Relaxed structures from a DFT study of Cl substituting for Ir at the coincidence interface of IrAl(110) with Ta-terminated WC-type TaN(0001)

They can include metastable forms and reference structures, such as a clean host or a free molecule. Learned potentials proposed many of the starting structures, and made any amorphous part.

A periodic cell (Al54ClIr53N48Ta64), relaxed in r2SCAN with the first 50 atoms held:
220
Lattice="8.9807 4.2335 0 -8.9807 8.4671 0 -0.5475 1.3397 24.128" pbc="T T T"
Ir -3.8 4.729 0.184
Ir -0.781 4.679 0.174
Ir 2.305 4.663 0.249
Al 0.721 6.828 0.224
Al 3.76 6.801 0.234
Al -5.242 6.853 0.241
Al -2.272 6.851 0.223
Ir -0.743 9.007 0.238
Ir 2.211 8.989 0.209
Al -2.178 2.548 0.258
Al 0.869 2.566 0.292
Al 3.873 2.607 0.28
Ir 5.349 4.683 0.311
Ir 8.356 4.711 0.299
Ir -6.637 8.971 0.268
Ir -3.69 8.994 0.253
Al -2.155 11.092 0.263
Al 0.787 11.089 0.253
N 6.431 4.882 20.532
N 3.621 5.139 20.525
N 0.834 5.423 20.512
N -1.95 5.707 20.502
N -4.744 5.977 20.511
N 5.324 7.54 20.527
N 2.542 7.819 20.501
N -0.244 8.087 20.492
N -3.048 8.346 20.498
N -5.87 8.606 20.514
N 1.433 10.465 20.53
N -1.383 10.711 20.544
N 0.279 13.097 20.529
N 1.943 2.751 20.558
N -0.867 3.027 20.556
N -4.211 10.957 20.553
Ta -1.684 7.385 21.946
Ta 0.398 1.987 22.042
Ta 4.907 4.146 22.007
Ta 2.093 4.402 21.99
Ta -0.686 4.708 21.983
Ta -3.432 4.993 21.979
Ta 6.559 6.486 22.028
Ta 3.816 6.78 21.996
Ta 1.089 7.094 21.966
Ta -4.498 7.653 21.966
Ta -7.346 7.911 21.991
Ta 2.78 9.493 21.986
Ta -0.026 9.739 22.005
Ta -2.857 9.975 22.02
Ta -5.717 10.211 22.03
Ta -1.227 12.38 22.002
Al -2.225 4.698 2.299
Al 0.781 4.702 2.305
Al 0.781 8.946 2.344
Al 3.765 8.937 2.321
Ir -0.693 2.585 2.405
Ir 2.312 2.582 2.433
Al 3.795 4.708 2.355
Al 6.803 4.712 2.394
Ir -6.69 6.843 2.417
Ir -3.71 6.837 2.386
Ir -0.724 6.821 2.36
Ir 2.273 6.824 2.365
Ir 5.279 6.824 2.384
Al -8.163 8.949 2.409
Al -5.176 8.952 2.397
Al -2.197 8.952 2.371
Ir -0.689 11.075 2.442
Ir -3.675 11.057 2.452
Al -2.191 2.597 4.496
Al 0.801 2.598 4.517
Al 3.796 2.598 4.531
Ir -3.694 4.715 4.468
Ir -0.702 4.71 4.467
Ir 2.292 4.713 4.483
Ir 5.293 4.714 4.511
Ir 8.288 4.718 4.535
Al -5.192 6.831 4.5
Al -2.201 6.829 4.473
Al 0.792 6.827 4.459
Al 3.794 6.828 4.475
Ir -6.683 8.947 4.537
Ir -3.689 8.944 4.522
Ir -0.697 8.945 4.486
Ir 2.293 8.946 4.48
Al -2.187 11.064 4.528
Al 0.799 11.065 4.52
Ir -0.693 2.598 6.625
Ir 2.295 2.6 6.638
Al -2.184 4.716 6.579
Al 0.797 4.716 6.587
Al 3.797 4.717 6.598
Al 6.794 4.717 6.639
Ir -6.686 6.835 6.622
Ir -3.69 6.834 6.593
Ir -0.694 6.848 6.558
Ir 2.297 6.833 6.57
Ir 5.3 6.831 6.592
Al 3.796 8.948 6.579
Al -5.184 8.953 6.639
Al -2.189 8.95 6.618
Al 0.804 8.952 6.598
Ir -3.684 11.068 6.636
Ir -0.695 11.054 6.63
Al -8.186 8.95 6.655
Ir -3.686 4.714 8.641
Ir -0.685 4.727 8.66
Ir 2.311 4.733 8.673
Ir 5.28 4.729 8.706
Al -2.171 6.835 8.703
Al 0.813 6.836 8.697
Al 3.793 6.843 8.704
Ir -0.683 8.94 8.708
Ir 2.308 8.943 8.678
Ir -6.677 8.955 8.738
Ir -3.678 8.953 8.725
Al -2.144 2.609 8.831
Al 3.81 2.6 8.787
Ir 8.276 4.719 8.759
Al -5.18 6.838 8.751
Al -2.193 11.065 8.807
Al 0.792 11.069 8.797
Al 0.756 2.608 8.863
Al -2.229 4.775 10.76
Al 0.877 4.782 10.79
Ir -3.631 6.839 10.801
Ir -0.643 6.797 10.813
Ir 5.2 6.893 10.828
Al 0.855 8.938 10.827
Al -8.177 8.99 10.85
Al 3.86 8.992 10.824
Ir 2.347 2.674 10.886
Al 3.763 4.772 10.862
Al 6.686 4.763 10.851
Ir -6.666 6.815 10.861
Ir 2.306 6.888 10.856
Al -5.179 8.948 10.882
Al -2.135 8.921 10.86
Ir -3.705 11.103 10.94
Ir -0.731 11.063 10.95
Cl -0.756 2.89 11.645
Ta 2.201 4.471 13.239
Ta -3.516 4.941 13.219
Ta 3.81 6.761 13.217
Ta 0.952 7.02 13.206
Ta -1.862 7.289 13.218
Ta -4.609 7.559 13.243
Ta 0.587 2.033 13.312
Ta 5.027 4.198 13.28
Ta -0.664 4.71 13.27
Ta 6.629 6.517 13.275
Ta -7.339 7.87 13.272
Ta 2.651 9.427 13.258
Ta -0.127 9.742 13.274
Ta -2.872 10.011 13.271
Ta -5.636 10.271 13.268
Ta -1.135 12.4 13.292
N 2.001 2.783 14.738
N -0.831 3.033 14.737
N 3.659 5.153 14.737
N 0.835 5.42 14.722
N -1.991 5.673 14.713
N -4.798 5.924 14.717
N 5.317 7.509 14.701
N 2.497 7.775 14.69
N -0.309 8.053 14.693
N -3.099 8.331 14.717
N -5.881 8.601 14.746
N 1.394 10.448 14.738
N -1.395 10.73 14.748
N -4.188 10.998 14.742
N 6.481 4.898 14.755
N -8.672 8.873 14.761
Ta 1.023 7.085 16.149
Ta 0.479 2.068 16.193
Ta 4.967 4.183 16.185
Ta 2.156 4.445 16.168
Ta -0.657 4.704 16.164
Ta -3.468 4.964 16.151
Ta 6.647 6.561 16.179
Ta 3.833 6.82 16.159
Ta -1.783 7.35 16.152
Ta -4.582 7.615 16.165
Ta -7.38 7.885 16.185
Ta 2.709 9.462 16.162
Ta -0.093 9.734 16.172
Ta -2.894 10.003 16.178
Ta -5.693 10.269 16.184
Ta -1.204 12.388 16.194
N 1.967 2.774 17.64
N -0.844 3.037 17.636
N 6.456 4.89 17.644
N 3.646 5.151 17.631
N 0.839 5.416 17.618
N -1.967 5.68 17.61
N -4.768 5.945 17.612
N 5.329 7.533 17.622
N 2.526 7.798 17.612
N -0.278 8.066 17.608
N -3.083 8.331 17.614
N -5.886 8.595 17.63
N -8.694 8.861 17.644
N 1.408 10.448 17.624
N -1.398 10.714 17.633
N -4.205 10.978 17.639
Ta 0.465 2.062 19.101
Ta 4.954 4.175 19.098
Ta 2.147 4.439 19.086
Ta -0.655 4.707 19.077
Ta -3.456 4.975 19.07
Ta 6.637 6.559 19.093
Ta 3.836 6.825 19.076
Ta 1.037 7.094 19.062
Ta -1.762 7.361 19.058
Ta -4.568 7.626 19.071
Ta -7.38 7.889 19.09
Ta 2.725 9.478 19.073
Ta -0.078 9.744 19.08
Ta -2.888 10.005 19.088
Ta -5.702 10.265 19.096
Ta -1.214 12.383 19.1

A slab (Al54ClIr53N48Ta64), relaxed in r2SCAN with the first 50 atoms held:
220
Lattice="8.9807 4.2335 0 -8.9807 8.4671 0 0 0 34.85" pbc="T T F"
N -1.95 5.707 13.745
N 2.542 7.819 13.743
N -0.244 8.087 13.735
N -3.048 8.346 13.741
N 0.279 0.396 13.771
N 4.77 2.49 13.796
N 1.943 2.751 13.801
N -0.867 3.027 13.798
N 6.431 4.882 13.774
N 3.621 5.139 13.768
N 0.834 5.423 13.755
N -4.744 5.977 13.754
N 5.324 7.54 13.77
N -5.87 8.606 13.757
N 1.433 10.465 13.773
N -1.383 10.711 13.787
Ta 7.754 3.913 15.245
Ta 4.907 4.146 15.25
Ta 2.093 4.402 15.232
Ta -0.686 4.708 15.226
Ta -3.432 4.993 15.222
Ta 3.816 6.78 15.239
Ta 1.089 7.094 15.209
Ta -1.684 7.385 15.189
Ta -4.498 7.653 15.209
Ta -7.346 7.911 15.234
Ta 2.78 9.493 15.228
Ta -0.026 9.739 15.248
Ta 3.264 1.744 15.273
Ta 0.398 1.987 15.285
Ta 6.559 6.486 15.271
Ta -2.857 9.975 15.262
Ir -1.328 6.019 17.545
Ir 1.797 1.844 17.639
Al -2.725 3.888 17.629
Al 6.279 3.965 17.634
Ir 1.757 6.003 17.62
Ir -4.348 6.069 17.555
Al 3.213 8.14 17.605
Al -5.789 8.193 17.612
Al -2.82 8.19 17.594
Al 0.174 8.168 17.595
Ir -4.238 10.334 17.624
Ir -1.291 10.347 17.609
Ir 1.663 10.329 17.58
Al 0.239 12.428 17.623
Ir -1.173 1.817 17.67
Al 0.322 3.906 17.663
Al 3.326 3.947 17.651
Ir 4.801 6.023 17.682
Cl -3.255 6.619 4.511
Ta 3.284 1.8 6.513
Ta 0.478 2.06 6.513
Ta -2.33 2.347 6.513
Ta 7.77 3.924 6.506
Ta 4.962 4.196 6.511
Ta 2.165 4.451 6.508
Ta -0.622 4.695 6.516
Ta -3.456 4.987 6.467
Ta 3.848 6.843 6.506
Ta 1.025 7.088 6.509
Ta -1.779 7.362 6.466
Ta -4.573 7.624 6.473
Ta -7.379 7.886 6.511
Ta 2.688 9.467 6.513
Ta -0.101 9.739 6.511
Ta -2.897 10.038 6.523
N 0.285 0.396 7.984
N 4.772 2.518 7.991
N 1.97 2.775 7.986
N -0.836 3.039 7.989
N 6.459 4.899 7.984
N 3.652 5.162 7.983
N 0.849 5.422 7.985
N -1.958 5.686 7.967
N -4.768 5.953 7.965
N 5.336 7.543 7.974
N 2.528 7.804 7.98
N -0.278 8.072 7.969
N -3.083 8.339 7.967
N -5.889 8.6 7.973
N 1.404 10.453 7.983
N -1.4 10.721 7.988
Ta 3.28 1.801 9.417
Ta 0.473 2.063 9.42
Ta -2.333 2.329 9.416
Ta 7.771 3.919 9.417
Ta 4.964 4.182 9.418
Ta 2.159 4.444 9.415
Ta -0.649 4.709 9.411
Ta -3.453 4.976 9.396
Ta 3.842 6.828 9.41
Ta 1.037 7.092 9.406
Ta -1.769 7.358 9.392
Ta -4.576 7.624 9.396
Ta -7.383 7.887 9.413
Ta 2.724 9.476 9.408
Ta -0.086 9.741 9.411
Ta -2.893 10.003 9.416
N 0.283 0.394 10.878
N 4.773 2.511 10.878
N 1.964 2.772 10.879
N -0.843 3.036 10.877
N 6.455 4.89 10.879
N 3.649 5.153 10.875
N 0.844 5.419 10.868
N -1.96 5.687 10.857
N -4.761 5.955 10.857
N 5.335 7.539 10.869
N 2.534 7.805 10.863
N -0.272 8.072 10.857
N -3.078 8.335 10.856
N -5.886 8.598 10.867
N 1.412 10.455 10.867
N -1.396 10.717 10.873
Ta 3.279 1.798 12.336
Ta 0.464 2.061 12.341
Ta -2.342 2.326 12.334
Ta 7.767 3.916 12.337
Ta 4.955 4.175 12.338
Ta 2.148 4.439 12.329
Ta -0.653 4.707 12.321
Ta -3.453 4.978 12.314
Ta 3.839 6.826 12.322
Ta 1.04 7.096 12.309
Ta -1.76 7.364 12.301
Ta -4.566 7.629 12.311
Ta -7.38 7.891 12.328
Ta 2.728 9.482 12.316
Ta -0.077 9.747 12.322
Ta -2.888 10.006 12.329
Al -5.767 6.04 19.701
Al -2.775 6.038 19.682
Al 0.228 6.042 19.685
Al 3.242 6.047 19.728
Ir -1.276 8.159 19.738
Ir 1.719 8.16 19.737
Ir 4.726 8.166 19.75
Al -2.746 10.281 19.75
Al 0.231 10.278 19.726
Al 0.268 1.814 19.78
Al 3.255 1.815 19.771
Ir -1.244 3.924 19.77
Ir 1.762 3.918 19.796
Ir 4.756 3.919 19.814
Ir 7.741 3.936 19.812
Al 6.252 6.048 19.765
Ir -7.239 8.174 19.788
Ir -4.259 8.169 19.76
Ir -4.252 6.046 21.847
Ir -1.26 6.046 21.839
Ir 1.738 6.049 21.848
Ir -1.249 1.816 21.886
Ir 1.75 1.81 21.891
Al -2.752 3.933 21.865
Al 0.247 3.934 21.88
Al 3.246 3.931 21.891
Al 6.238 3.927 21.895
Ir 4.735 6.051 21.857
Al -5.739 8.157 21.895
Al -2.758 8.155 21.881
Al 0.23 8.157 21.865
Al 3.232 8.162 21.855
Ir -4.24 10.269 21.888
Ir -1.253 10.27 21.868
Ir 1.739 10.273 21.853
Al 0.256 12.392 21.902
Al 0.243 1.809 24.004
Al 3.246 1.803 24.014
Ir -1.254 3.935 23.963
Ir 1.743 3.928 23.97
Ir 4.735 3.936 23.972
Ir 7.723 3.921 23.977
Al -5.737 6.047 23.992
Al -2.755 6.049 23.987
Al 0.245 6.048 23.979
Al 3.238 6.047 23.989
Al 6.227 6.048 24
Ir -7.234 8.156 23.988
Ir -4.246 8.156 23.99
Ir -1.257 8.157 23.973
Ir 1.745 8.164 23.954
Ir 4.734 8.155 23.953
Al -2.753 10.266 24.01
Al 0.245 10.273 23.985
Ir -1.259 1.812 26.043
Ir 1.738 1.801 26.043
Ir 1.746 6.045 26.033
Ir -1.249 6.054 26.029
Ir -1.248 10.264 26.041
Ir 1.739 10.285 26.036
Al -2.755 3.934 26.129
Al 0.243 3.93 26.131
Al 3.241 3.924 26.138
Al 6.218 3.922 26.141
Ir 4.733 6.045 26.06
Ir -4.245 6.084 26.055
Al 0.262 8.161 26.117
Al 3.252 8.166 26.127
Ir -4.246 10.232 26.07
Al 0.228 12.39 26.129
Al -5.676 8.157 26.304
Al -2.813 8.157 26.297
Ir -1.25 3.917 28.112
Ir 1.734 3.939 28.115
Ir 4.721 3.859 28.129
Ir 7.699 3.944 28.121
Ir -4.233 3.994 28.122
Ir 1.772 8.142 28.112
Ir -7.317 8.162 28.127
Ir -1.172 8.155 28.121
Al 3.163 1.796 28.27
Al 0.27 6.027 28.345
Al 3.267 6.042 28.341
Al 6.199 6.046 28.343
Al -5.808 6.058 28.263
Al -2.677 6.059 28.258
Al -2.679 10.26 28.27
Al 0.217 1.828 28.354
Al 0.246 10.275 28.366

A slab (Al54ClIr53N48Ta64), relaxed in r2SCAN with the first 50 atoms held:
220
Lattice="8.9807 4.2335 0 -8.9807 8.4671 0 0 0 34.85" pbc="T T F"
N -1.95 5.707 13.745
N 2.542 7.819 13.743
N -0.244 8.087 13.735
N -3.048 8.346 13.741
N 0.279 0.396 13.771
N 4.77 2.49 13.796
N 1.943 2.751 13.801
N -0.867 3.027 13.798
N 6.431 4.882 13.774
N 3.621 5.139 13.768
N 0.834 5.423 13.755
N -4.744 5.977 13.754
N 5.324 7.54 13.77
N -5.87 8.606 13.757
N 1.433 10.465 13.773
N -1.383 10.711 13.787
Ta 7.754 3.913 15.245
Ta 4.907 4.146 15.25
Ta 2.093 4.402 15.232
Ta -0.686 4.708 15.226
Ta -3.432 4.993 15.222
Ta 3.816 6.78 15.239
Ta 1.089 7.094 15.209
Ta -1.684 7.385 15.189
Ta -4.498 7.653 15.209
Ta -7.346 7.911 15.234
Ta 2.78 9.493 15.228
Ta -0.026 9.739 15.248
Ta 3.264 1.744 15.273
Ta 0.398 1.987 15.285
Ta 6.559 6.486 15.271
Ta -2.857 9.975 15.262
Ir -1.328 6.019 17.545
Ir 1.797 1.844 17.639
Al -2.725 3.888 17.629
Al 6.279 3.965 17.634
Ir 1.757 6.003 17.62
Ir -4.348 6.069 17.555
Al 3.213 8.14 17.605
Al -5.789 8.193 17.612
Al -2.82 8.19 17.594
Al 0.174 8.168 17.595
Ir -4.238 10.334 17.624
Ir -1.291 10.347 17.609
Ir 1.663 10.329 17.58
Al 0.239 12.428 17.623
Ir -1.173 1.817 17.67
Al 0.322 3.906 17.663
Al 3.326 3.947 17.651
Ir 4.801 6.023 17.682
Ta 3.279 1.808 6.509
Ta 0.472 2.071 6.51
Ta -2.334 2.334 6.509
Ta 7.769 3.925 6.51
Ta 4.963 4.188 6.51
Ta 2.157 4.451 6.508
Ta -0.649 4.716 6.504
Ta -3.456 4.981 6.502
Ta 3.841 6.833 6.505
Ta 1.035 7.098 6.501
Ta -1.772 7.364 6.5
Ta -4.579 7.629 6.503
Ta -7.386 7.894 6.507
Ta 2.719 9.481 6.502
Ta -0.088 9.747 6.503
Ta -2.895 10.011 6.506
N 0.283 0.398 7.984
N 4.774 2.515 7.984
N 1.967 2.778 7.985
N -0.839 3.042 7.984
N 6.457 4.895 7.986
N 3.651 5.159 7.983
N 0.846 5.423 7.979
N -1.96 5.689 7.976
N -4.766 5.955 7.976
N 5.336 7.54 7.98
N 2.531 7.806 7.977
N -0.275 8.072 7.975
N -3.082 8.338 7.976
N -5.89 8.602 7.981
N 1.408 10.454 7.978
N -1.399 10.719 7.981
Ta 3.28 1.801 9.416
Ta 0.473 2.064 9.418
Ta -2.334 2.328 9.415
Ta 7.771 3.918 9.416
Ta 4.963 4.18 9.416
Ta 2.157 4.444 9.413
Ta -0.648 4.709 9.409
Ta -3.453 4.975 9.406
Ta 3.842 6.826 9.409
Ta 1.038 7.092 9.403
Ta -1.768 7.358 9.401
Ta -4.575 7.624 9.405
Ta -7.383 7.888 9.412
Ta 2.722 9.475 9.406
Ta -0.084 9.741 9.408
Ta -2.892 10.005 9.412
N 0.283 0.394 10.876
N 4.774 2.51 10.876
N 1.964 2.772 10.877
N -0.843 3.036 10.876
N 6.455 4.889 10.878
N 3.649 5.152 10.874
N 0.844 5.419 10.866
N -1.959 5.687 10.861
N -4.762 5.955 10.861
N 5.335 7.536 10.87
N 2.534 7.805 10.862
N -0.269 8.073 10.857
N -3.077 8.337 10.859
N -5.888 8.599 10.868
N 1.413 10.454 10.865
N -1.396 10.717 10.871
Ta 3.278 1.799 12.335
Ta 0.464 2.061 12.34
Ta -2.342 2.325 12.334
Ta 7.767 3.916 12.336
Ta 4.955 4.175 12.337
Ta 2.148 4.439 12.328
Ta -0.653 4.707 12.321
Ta -3.453 4.978 12.316
Ta 3.838 6.826 12.322
Ta 1.041 7.096 12.309
Ta -1.759 7.364 12.303
Ta -4.567 7.629 12.314
Ta -7.38 7.892 12.328
Ta 2.728 9.482 12.316
Ta -0.077 9.747 12.321
Ta -2.888 10.007 12.328
Al -5.767 6.04 19.701
Al -2.775 6.038 19.682
Al 0.227 6.042 19.685
Al 3.24 6.046 19.728
Ir -1.276 8.158 19.738
Ir 1.72 8.16 19.737
Al -2.746 10.28 19.75
Al 0.232 10.277 19.726
Al 0.268 1.814 19.78
Al 3.256 1.814 19.771
Ir -1.245 3.923 19.77
Ir 1.762 3.918 19.796
Ir 4.756 3.919 19.814
Ir 7.741 3.934 19.812
Al 6.252 6.047 19.764
Ir -7.239 8.174 19.788
Ir -4.259 8.168 19.76
Ir 4.726 8.166 19.75
Ir -1.262 6.046 21.843
Ir 1.735 6.048 21.849
Ir -1.25 1.815 21.887
Ir 1.75 1.81 21.89
Al -2.752 3.934 21.864
Al 0.245 3.934 21.879
Al 3.245 3.93 21.889
Al 6.238 3.925 21.894
Ir -4.252 6.047 21.85
Ir 4.735 6.052 21.858
Al -5.738 8.156 21.893
Al -2.759 8.153 21.881
Al 0.231 8.155 21.86
Al 3.231 8.162 21.855
Ir -4.24 10.266 21.889
Ir -1.253 10.265 21.867
Ir 1.741 10.273 21.853
Al 0.257 12.391 21.9
Al 0.244 1.808 24
Al 3.247 1.802 24.015
Ir -1.258 3.94 23.967
Ir 1.741 3.929 23.967
Ir 4.735 3.93 23.969
Ir 7.725 3.914 23.974
Al -5.73 6.047 24
Al -2.756 6.048 24.001
Al 0.233 6.049 23.99
Al 3.236 6.046 23.982
Al 6.228 6.045 23.997
Ir -7.229 8.156 23.986
Ir -4.245 8.154 23.998
Ir -1.258 8.155 23.973
Ir 1.74 8.163 23.953
Ir 4.735 8.16 23.955
Al -2.751 10.268 24.012
Al 0.251 10.274 23.981
Ir -1.256 1.811 26.032
Ir 1.742 1.802 26.041
Ir 1.74 6.047 26.03
Ir 4.726 6.036 26.046
Ir -1.23 10.264 26.04
Ir 1.749 10.284 26.036
Al -2.758 3.917 26.133
Al 0.239 3.928 26.116
Al 3.234 3.923 26.13
Al 6.223 3.931 26.135
Ir -4.236 6.087 26.096
Ir -1.268 6.066 26.075
Al 0.25 8.163 26.126
Al 3.242 8.164 26.101
Ir -4.24 10.235 26.08
Al 0.236 12.395 26.119
Al -5.671 8.16 26.308
Al -2.787 8.165 26.258
Ir -1.231 3.915 28.108
Ir 1.72 3.935 28.108
Ir 4.711 3.876 28.123
Ir 7.717 3.985 28.113
Ir 1.762 8.135 28.096
Ir -7.32 8.171 28.123
Ir 4.695 8.172 28.107
Ir -1.22 8.286 28.167
Al -2.671 10.374 28.24
Al 3.154 1.81 28.276
Al -2.741 5.904 28.305
Al 0.263 6.038 28.302
Al 3.249 6.02 28.337
Al -5.826 6.057 28.259
Al 6.199 6.056 28.34
Al 0.229 1.832 28.377
Al 0.251 10.303 28.377
Cl -2.652 7.364 30.009
